Relaxed structures: Cmcm CrB(010) on F-43m SiGe(110)

8 cells of CrB(010) on 3 of SiGe(110), with [001] along [001]; the film is strained by +1.0% and −4.6% in the plane and +0.9% along its normal. The learned potential PET-MAD placed the film on the substrate, for up to three pairs of terminations. DFT then relaxed up to 6 Å on each side of the interface, with the rest of the substrate held and the rest of the film rigid, and the same atoms of each slab alone.

The interface (48 B, 48 Cr, 36 Ge, 6 H and 36 Si atoms), relaxed in r2SCAN+rVV10:
174
Lattice="0 5.5305 0 -11.7319 0 0 0 0 48" pbc="T T F"
H -9.77 3.64 6.74
H -5.859 3.64 6.74
H -1.949 3.64 6.74
H -11.718 0.519 6.769
H -7.808 0.519 6.769
H -3.897 0.519 6.769
Si -11.725 1.399 7.977
Si -7.814 1.399 7.977
Si -3.903 1.399 7.977
Ge -9.769 2.748 7.992
Ge -5.858 2.748 7.992
Ge -1.948 2.748 7.992
Ge -11.725 0.002 9.912
Ge -7.814 0.002 9.912
Ge -3.903 0.002 9.912
Si -9.771 4.153 9.911
Si -5.86 4.153 9.911
Si -1.95 4.153 9.911
Si -11.729 1.384 11.865
Si -7.819 1.384 11.865
Si -3.908 1.384 11.865
Ge -9.773 2.767 11.867
Ge -5.862 2.767 11.867
Ge -1.952 2.767 11.867
Ge -7.821 0 13.82
Ge -3.911 0 13.82
Ge 0 0 13.82
Si -9.777 4.148 13.82
Si -5.866 4.148 13.82
Si -1.955 4.148 13.82
Si -7.821 1.383 15.776
Si -3.911 1.383 15.776
Si 0 1.383 15.776
Ge -9.777 2.765 15.776
Ge -5.866 2.765 15.776
Ge -1.955 2.765 15.776
Ge -7.821 0 17.731
Ge -3.911 0 17.731
Ge 0 0 17.731
Si -9.777 4.148 17.731
Si -5.866 4.148 17.731
Si -1.955 4.148 17.731
Si -7.821 1.383 19.686
Si -3.911 1.383 19.686
Si 0 1.383 19.686
Ge -9.777 2.765 19.686
Ge -5.866 2.765 19.686
Ge -1.955 2.765 19.686
Ge -7.821 0 21.642
Ge -3.911 0 21.642
Ge 0 0 21.642
Si -9.777 4.148 21.642
Si -5.866 4.148 21.642
Si -1.955 4.148 21.642
Si -7.821 1.383 23.597
Si -3.911 1.383 23.597
Si 0 1.383 23.597
Ge -9.777 2.765 23.597
Ge -5.866 2.765 23.597
Ge -1.955 2.765 23.597
Si -5.843 4.206 25.526
Si -1.98 4.207 25.526
Ge -11.71 5.449 25.495
Ge -7.845 5.449 25.495
Ge -3.912 0.103 25.606
Si -9.778 4.041 25.603
Si -7.723 1.294 27.399
Si -0.101 1.294 27.399
Si -3.912 1.582 27.543
Ge -9.778 2.571 27.548
Ge -5.965 2.878 27.483
Ge -1.86 2.878 27.483
Ge -7.105 0.54 29.633
Ge -0.721 0.54 29.633
Ge -3.913 0.522 29.667
Si -9.779 3.4 29.792
Si -6.704 3.384 29.784
Si -1.122 3.384 29.784
Cr -11.25 2.005 31.298
Cr -8.308 2.005 31.298
Cr -5.394 1.959 31.301
Cr -2.432 1.959 31.301
Cr -11.245 4.714 31.279
Cr -8.313 4.714 31.279
Cr -5.391 4.777 31.276
Cr -2.436 4.777 31.276
B -9.779 0.597 31.868
B -3.913 0.604 31.942
B -9.779 3.359 31.949
B -6.835 3.366 31.946
B -3.913 3.364 31.854
B -0.991 3.366 31.946
B -6.853 0.597 31.952
B -0.974 0.597 31.952
B -9.779 1.968 32.938
B -3.913 1.996 32.928
B -3.913 4.735 32.919
B -9.779 4.754 32.933
B -6.845 1.981 32.952
B -0.981 1.981 32.952
B -6.846 4.746 32.952
B -0.98 4.746 32.953
Cr -11.241 0.596 33.565
Cr -8.317 0.596 33.565
Cr -5.376 0.599 33.579
Cr -2.451 0.599 33.579
Cr -11.244 3.36 33.58
Cr -8.314 3.36 33.58
Cr -5.372 3.366 33.566
Cr -2.454 3.366 33.566
Cr -9.779 1.984 35.212
Cr -6.845 1.979 35.215
Cr -3.913 1.976 35.211
Cr -0.982 1.979 35.215
Cr -9.779 4.742 35.212
Cr -6.845 4.746 35.215
Cr -3.913 4.748 35.21
Cr -0.981 4.746 35.215
B -11.246 0.597 35.836
B -8.313 0.597 35.836
B -5.38 0.597 35.836
B -2.447 0.597 35.836
B -11.246 3.362 35.836
B -8.313 3.362 35.836
B -5.38 3.362 35.836
B -2.447 3.362 35.836
B -11.246 1.98 36.873
B -8.313 1.98 36.873
B -5.38 1.98 36.873
B -2.447 1.98 36.873
B -11.246 4.745 36.873
B -8.313 4.745 36.873
B -5.38 4.745 36.873
B -2.447 4.745 36.873
Cr -9.778 0.598 37.492
Cr -6.845 0.598 37.492
Cr -3.912 0.598 37.492
Cr -0.979 0.598 37.492
Cr -9.778 3.363 37.492
Cr -6.845 3.363 37.492
Cr -3.912 3.363 37.492
Cr -0.979 3.363 37.492
Cr -11.245 1.981 39.108
Cr -8.312 1.981 39.108
Cr -5.379 1.981 39.108
Cr -2.446 1.981 39.108
Cr -11.245 4.746 39.108
Cr -8.312 4.746 39.108
Cr -5.379 4.746 39.108
Cr -2.446 4.746 39.108
B -9.78 0.598 39.764
B -6.847 0.598 39.764
B -3.914 0.598 39.764
B -0.981 0.598 39.764
B -9.78 3.363 39.764
B -6.847 3.363 39.764
B -3.914 3.363 39.764
B -0.981 3.363 39.764
B -9.778 1.981 40.885
B -6.845 1.981 40.885
B -3.912 1.981 40.885
B -0.979 1.981 40.885
B -9.778 4.746 40.885
B -6.845 4.746 40.885
B -3.912 4.746 40.885
B -0.979 4.746 40.885
Cr -11.246 0.598 41.294
Cr -8.313 0.598 41.294
Cr -5.38 0.598 41.294
Cr -2.447 0.598 41.294
Cr -11.246 3.363 41.294
Cr -8.313 3.363 41.294
Cr -5.38 3.363 41.294
Cr -2.447 3.363 41.294

The strained slab of Cmcm CrB(010) alone (48 B and 48 Cr atoms), relaxed in r2SCAN+rVV10:
96
Lattice="0 5.5305 0 -11.7319 0 0 0 0 23.04" pbc="T T F"
Cr -11.247 1.974 6.587
Cr -8.314 1.974 6.587
Cr -5.381 1.974 6.587
Cr -2.448 1.974 6.587
Cr -11.247 4.739 6.587
Cr -8.314 4.739 6.587
Cr -5.381 4.739 6.587
Cr -2.448 4.739 6.587
B -9.78 0.591 6.97
B -6.847 0.591 6.97
B -3.914 0.591 6.97
B -0.981 0.591 6.97
B -9.78 3.356 6.97
B -6.847 3.356 6.97
B -3.914 3.356 6.97
B -0.981 3.356 6.97
B -9.78 1.974 8.082
B -6.847 1.974 8.082
B -3.914 1.974 8.082
B -0.981 1.974 8.082
B -9.78 4.739 8.082
B -6.847 4.739 8.082
B -3.914 4.739 8.082
B -0.981 4.739 8.082
Cr -11.247 0.591 8.761
Cr -8.314 0.591 8.761
Cr -5.381 0.591 8.761
Cr -2.448 0.591 8.761
Cr -11.247 3.356 8.761
Cr -8.314 3.356 8.761
Cr -5.381 3.356 8.761
Cr -2.448 3.356 8.761
Cr -9.78 1.974 10.371
Cr -6.847 1.974 10.371
Cr -3.914 1.974 10.371
Cr -0.981 1.974 10.371
Cr -9.78 4.739 10.371
Cr -6.847 4.739 10.371
Cr -3.914 4.739 10.371
Cr -0.981 4.739 10.371
B -11.247 0.591 11.003
B -8.314 0.591 11.003
B -5.381 0.591 11.003
B -2.448 0.591 11.003
B -11.247 3.356 11.003
B -8.314 3.356 11.003
B -5.381 3.356 11.003
B -2.448 3.356 11.003
B -11.247 1.974 12.039
B -8.314 1.974 12.039
B -5.381 1.974 12.039
B -2.448 1.974 12.039
B -11.247 4.739 12.039
B -8.314 4.739 12.039
B -5.381 4.739 12.039
B -2.448 4.739 12.039
Cr -9.779 0.592 12.658
Cr -6.846 0.592 12.658
Cr -3.913 0.592 12.658
Cr -0.98 0.592 12.658
Cr -9.779 3.357 12.658
Cr -6.846 3.357 12.658
Cr -3.913 3.357 12.658
Cr -0.98 3.357 12.658
Cr -11.246 1.974 14.274
Cr -8.313 1.974 14.274
Cr -5.38 1.974 14.274
Cr -2.447 1.974 14.274
Cr -11.246 4.74 14.274
Cr -8.313 4.74 14.274
Cr -5.38 4.74 14.274
Cr -2.447 4.74 14.274
B -9.781 0.592 14.931
B -6.848 0.592 14.931
B -3.915 0.592 14.931
B -0.982 0.592 14.931
B -9.781 3.357 14.931
B -6.848 3.357 14.931
B -3.915 3.357 14.931
B -0.982 3.357 14.931
B -9.779 1.974 16.052
B -6.846 1.974 16.052
B -3.913 1.974 16.052
B -0.98 1.974 16.052
B -9.779 4.74 16.052
B -6.846 4.74 16.052
B -3.913 4.74 16.052
B -0.98 4.74 16.052
Cr -11.247 0.592 16.461
Cr -8.314 0.592 16.461
Cr -5.381 0.592 16.461
Cr -2.448 0.592 16.461
Cr -11.247 3.357 16.461
Cr -8.314 3.357 16.461
Cr -5.381 3.357 16.461
Cr -2.448 3.357 16.461

The interface (48 B, 48 Cr, 36 Ge, 6 H and 36 Si atoms), relaxed in r2SCAN+rVV10:
174
Lattice="0 5.5305 0 -11.7319 0 0 0 0 48" pbc="T T F"
H -11.718 0.519 6.621
H -7.808 0.519 6.621
H -3.897 0.519 6.621
H -9.77 3.64 6.591
H -5.859 3.64 6.591
H -1.949 3.64 6.591
Si -11.725 1.399 7.828
Si -7.814 1.399 7.828
Si -3.903 1.399 7.828
Ge -9.769 2.748 7.843
Ge -5.858 2.748 7.843
Ge -1.948 2.748 7.843
Ge -11.725 0.002 9.763
Ge -7.814 0.002 9.763
Ge -3.903 0.002 9.763
Si -9.771 4.153 9.762
Si -5.86 4.153 9.762
Si -1.95 4.153 9.762
Si -11.729 1.384 11.716
Si -7.819 1.384 11.716
Si -3.908 1.384 11.716
Ge -9.773 2.767 11.718
Ge -5.862 2.767 11.718
Ge -1.952 2.767 11.718
Ge -7.821 0 13.672
Ge -3.911 0 13.672
Ge 0 0 13.672
Si -9.777 4.148 13.672
Si -5.866 4.148 13.672
Si -1.955 4.148 13.672
Si -7.821 1.383 15.627
Si -3.911 1.383 15.627
Si 0 1.383 15.627
Ge -9.777 2.765 15.627
Ge -5.866 2.765 15.627
Ge -1.955 2.765 15.627
Ge -7.821 0 17.582
Ge -3.911 0 17.582
Ge 0 0 17.582
Si -9.777 4.148 17.582
Si -5.866 4.148 17.582
Si -1.955 4.148 17.582
Si -7.821 1.383 19.538
Si -3.911 1.383 19.538
Si 0 1.383 19.538
Ge -9.777 2.765 19.538
Ge -5.866 2.765 19.538
Ge -1.955 2.765 19.538
Ge -7.821 0 21.493
Ge -3.911 0 21.493
Ge 0 0 21.493
Si -9.777 4.148 21.493
Si -5.866 4.148 21.493
Si -1.955 4.148 21.493
Si -7.821 1.383 23.448
Si -3.911 1.383 23.448
Si 0 1.383 23.448
Ge -9.777 2.765 23.448
Ge -5.866 2.765 23.448
Ge -1.955 2.765 23.448
Ge -0.001 0.01 25.41
Si -5.867 4.117 25.437
Si -9.769 4.157 25.391
Si -1.965 4.158 25.391
Ge -7.83 5.51 25.378
Ge -3.904 5.51 25.378
Si -0.001 1.599 27.213
Ge -5.867 2.549 27.28
Si -7.883 1.296 27.354
Si -3.851 1.296 27.354
Ge -9.735 2.871 27.399
Ge -2 2.871 27.399
Ge -0.002 0.494 29.276
Ge -7.604 5.37 29.297
Ge -4.133 5.37 29.297
Si -5.868 3.559 29.41
Si -10.034 4.235 29.419
Si -1.703 4.236 29.42
B -5.869 1.998 30.99
B -0.003 2.015 31.025
B -8.797 4.778 30.954
B -2.941 4.778 30.954
B -8.801 2.004 31.097
B -2.937 2.004 31.098
B -0.003 4.639 31.062
B -5.869 4.858 31.137
Cr -10.321 0.617 31.518
Cr -1.417 0.617 31.518
Cr -7.284 3.386 31.529
Cr -4.454 3.386 31.529
Cr -7.362 0.649 31.577
Cr -4.376 0.649 31.577
Cr -10.232 3.364 31.568
Cr -1.506 3.364 31.568
Cr -5.869 2.012 33.224
Cr -0.003 1.993 33.233
Cr -8.803 4.77 33.192
Cr -2.935 4.77 33.192
Cr -0.003 4.762 33.236
Cr -8.802 2.002 33.258
Cr -2.935 2.002 33.259
Cr -5.869 4.779 33.258
B -10.269 0.618 33.822
B -7.337 0.628 33.835
B -4.401 0.628 33.835
B -1.469 0.618 33.822
B -10.267 3.379 33.831
B -7.336 3.389 33.825
B -4.402 3.389 33.825
B -1.471 3.379 33.831
B -10.269 1.999 34.88
B -7.335 2.009 34.881
B -4.402 2.009 34.881
B -1.469 1.999 34.88
B -10.267 4.766 34.867
B -7.339 4.771 34.872
B -4.399 4.771 34.872
B -1.471 4.766 34.867
Cr -8.805 0.616 35.5
Cr -5.869 0.625 35.504
Cr -2.933 0.616 35.5
Cr -0.003 0.615 35.499
Cr -8.801 3.391 35.499
Cr -5.869 3.39 35.501
Cr -2.937 3.391 35.499
Cr -0.003 3.384 35.5
Cr -10.268 2.003 37.144
Cr -7.335 2.003 37.144
Cr -4.402 2.003 37.144
Cr -1.469 2.003 37.144
Cr -10.268 4.769 37.144
Cr -7.335 4.769 37.144
Cr -4.402 4.769 37.144
Cr -1.469 4.769 37.144
B -8.802 0.621 37.76
B -5.869 0.621 37.76
B -2.936 0.621 37.76
B -0.003 0.621 37.76
B -8.802 3.386 37.76
B -5.869 3.386 37.76
B -2.936 3.386 37.76
B -0.003 3.386 37.76
B -8.802 2.003 38.83
B -5.869 2.003 38.83
B -2.936 2.003 38.83
B -0.003 2.003 38.83
B -8.802 4.768 38.83
B -5.869 4.768 38.83
B -2.936 4.768 38.83
B -0.003 4.768 38.83
Cr -10.268 0.62 39.388
Cr -7.335 0.62 39.388
Cr -4.402 0.62 39.388
Cr -1.469 0.62 39.388
Cr -10.268 3.386 39.388
Cr -7.335 3.386 39.388
Cr -4.402 3.386 39.388
Cr -1.469 3.386 39.388
Cr -8.801 2.005 41.099
Cr -5.868 2.005 41.099
Cr -2.935 2.005 41.099
Cr -0.002 2.005 41.099
Cr -8.801 4.77 41.099
Cr -5.868 4.77 41.099
Cr -2.935 4.77 41.099
Cr -0.002 4.77 41.099
B -10.267 0.622 41.496
B -7.334 0.622 41.496
B -4.401 0.622 41.496
B -1.468 0.622 41.496
B -10.267 3.387 41.496
B -7.334 3.387 41.496
B -4.401 3.387 41.496
B -1.468 3.387 41.496

The strained slab of Cmcm CrB(010) alone (48 B and 48 Cr atoms), relaxed in r2SCAN+rVV10:
96
Lattice="0 5.5305 0 -11.7319 0 0 0 0 24" pbc="T T F"
B -8.802 1.999 6.775
B -5.869 1.999 6.775
B -2.936 1.999 6.775
B -0.003 1.999 6.775
B -8.802 4.764 6.775
B -5.869 4.764 6.775
B -2.936 4.764 6.775
B -0.003 4.764 6.775
Cr -10.269 0.616 7.218
Cr -7.336 0.616 7.218
Cr -4.403 0.616 7.218
Cr -1.47 0.616 7.218
Cr -10.269 3.381 7.218
Cr -7.336 3.381 7.218
Cr -4.403 3.381 7.218
Cr -1.47 3.381 7.218
Cr -8.802 1.999 8.905
Cr -5.869 1.999 8.905
Cr -2.936 1.999 8.905
Cr -0.003 1.999 8.905
Cr -8.802 4.764 8.905
Cr -5.869 4.764 8.905
Cr -2.936 4.764 8.905
Cr -0.003 4.764 8.905
B -10.269 0.616 9.502
B -7.336 0.616 9.502
B -4.403 0.616 9.502
B -1.47 0.616 9.502
B -10.269 3.381 9.502
B -7.336 3.381 9.502
B -4.403 3.381 9.502
B -1.47 3.381 9.502
B -10.269 1.999 10.553
B -7.336 1.999 10.553
B -4.403 1.999 10.553
B -1.47 1.999 10.553
B -10.269 4.764 10.553
B -7.336 4.764 10.553
B -4.403 4.764 10.553
B -1.47 4.764 10.553
Cr -8.802 0.616 11.174
Cr -5.869 0.616 11.174
Cr -2.936 0.616 11.174
Cr -0.003 0.616 11.174
Cr -8.802 3.381 11.174
Cr -5.869 3.381 11.174
Cr -2.936 3.381 11.174
Cr -0.003 3.381 11.174
Cr -10.269 1.999 12.817
Cr -7.336 1.999 12.817
Cr -4.403 1.999 12.817
Cr -1.47 1.999 12.817
Cr -10.269 4.764 12.817
Cr -7.336 4.764 12.817
Cr -4.403 4.764 12.817
Cr -1.47 4.764 12.817
B -8.802 0.616 13.433
B -5.869 0.616 13.433
B -2.936 0.616 13.433
B -0.003 0.616 13.433
B -8.802 3.381 13.433
B -5.869 3.381 13.433
B -2.936 3.381 13.433
B -0.003 3.381 13.433
B -8.803 1.998 14.502
B -5.87 1.998 14.502
B -2.937 1.998 14.502
B -0.004 1.998 14.502
B -8.803 4.763 14.502
B -5.87 4.763 14.502
B -2.937 4.763 14.502
B -0.004 4.763 14.502
Cr -10.268 0.616 15.061
Cr -7.335 0.616 15.061
Cr -4.402 0.616 15.061
Cr -1.469 0.616 15.061
Cr -10.268 3.381 15.061
Cr -7.335 3.381 15.061
Cr -4.402 3.381 15.061
Cr -1.469 3.381 15.061
Cr -8.801 2 16.772
Cr -5.868 2 16.772
Cr -2.935 2 16.772
Cr -0.002 2 16.772
Cr -8.801 4.765 16.772
Cr -5.868 4.765 16.772
Cr -2.935 4.765 16.772
Cr -0.002 4.765 16.772
B -10.268 0.617 17.169
B -7.335 0.617 17.169
B -4.402 0.617 17.169
B -1.469 0.617 17.169
B -10.268 3.382 17.169
B -7.335 3.382 17.169
B -4.402 3.382 17.169
B -1.469 3.382 17.169
